Relaxed structures: Fm-3m CsF(100) on R-3m Cs2O(10-14)

2 cells of CsF(100) on 1 of Cs2O(10-14), with [011] along [1-210]; the film is strained by −1.3% and −4.7% in the plane and +1.5% along its normal. The learned potential PET-MAD placed the film on the substrate, for up to three pairs of terminations. DFT then relaxed up to 6 Å on each side of the interface, with the rest of the substrate held and the rest of the film rigid, and the same atoms of each slab alone.

The interface (28 Cs, 14 F and 7 O atoms), relaxed in r2SCAN+rVV10:
49
Lattice="4.1547 0 0 0 8.0178 0 0 0 53.76" pbc="T T F"
Cs 2.058 0.737 7.455
Cs 2.069 4.386 7.763
O 4.131 2.345 8.13
O 2.074 5.192 10.48
Cs 4.15 7.126 10.553
Cs 0.002 3.229 10.713
Cs 2.077 5.491 13.372
O 0 7.424 13.426
Cs 2.077 1.339 13.479
O 2.077 1.559 16.309
Cs 0 7.644 16.255
Cs 0 3.492 16.362
Cs 2.077 1.779 19.138
O 0 3.712 19.192
Cs 2.077 5.645 19.245
Cs 0.004 4.053 22.04
Cs 4.153 7.898 22.041
O 2.076 5.971 22.078
O 0.006 0.57 24.841
Cs 2.089 6.571 24.943
Cs 2.079 2.327 25.063
Cs 4.149 0.268 27.912
F 2.069 2.321 28.05
Cs 4.146 4.285 28.143
F 2.064 6.225 28.063
F 4.152 0.262 31.103
Cs 2.075 2.242 31.083
F 4.151 4.268 31.068
Cs 2.074 6.296 31.085
Cs 0 0.237 34.12
F 2.078 2.241 34.12
Cs 0 4.245 34.12
F 2.078 6.25 34.12
F 0 0.237 37.141
Cs 2.078 2.241 37.141
F 0 4.245 37.141
Cs 2.078 6.25 37.141
Cs 0 0.237 40.162
F 2.078 2.241 40.162
Cs 0 4.245 40.162
F 2.078 6.25 40.162
Cs 2.081 2.249 43.194
Cs 2.081 6.258 43.194
F 0.005 0.25 43.294
F 0.005 4.259 43.294
F 2.073 2.246 46.137
F 2.073 6.255 46.137
Cs 4.152 0.241 46.279
Cs 4.152 4.25 46.279

The strained slab of Fm-3m CsF(100) alone (14 Cs and 14 F atoms), relaxed in r2SCAN+rVV10:
28
Lattice="4.1547 0 0 0 8.0178 0 0 0 32" pbc="T T F"
Cs 0.001 0.234 6.863
Cs 0.001 4.243 6.863
F 2.076 2.239 7.006
F 2.076 6.247 7.006
F 4.154 0.235 9.852
Cs 2.079 2.235 9.947
F 4.154 4.244 9.852
Cs 2.079 6.244 9.947
Cs 0.003 0.228 12.978
F 2.081 2.232 12.978
Cs 0.003 4.237 12.978
F 2.081 6.241 12.978
F 0.003 0.228 15.999
Cs 2.081 2.232 15.999
F 0.003 4.237 15.999
Cs 2.081 6.241 15.999
Cs 0.003 0.228 19.02
F 2.081 2.232 19.02
Cs 0.003 4.237 19.02
F 2.081 6.241 19.02
Cs 2.084 2.24 22.053
Cs 2.084 6.249 22.053
F 0.008 0.241 22.152
F 0.008 4.25 22.152
F 2.076 2.237 24.995
F 2.076 6.246 24.995
Cs 0.001 0.233 25.137
Cs 0.001 4.242 25.137
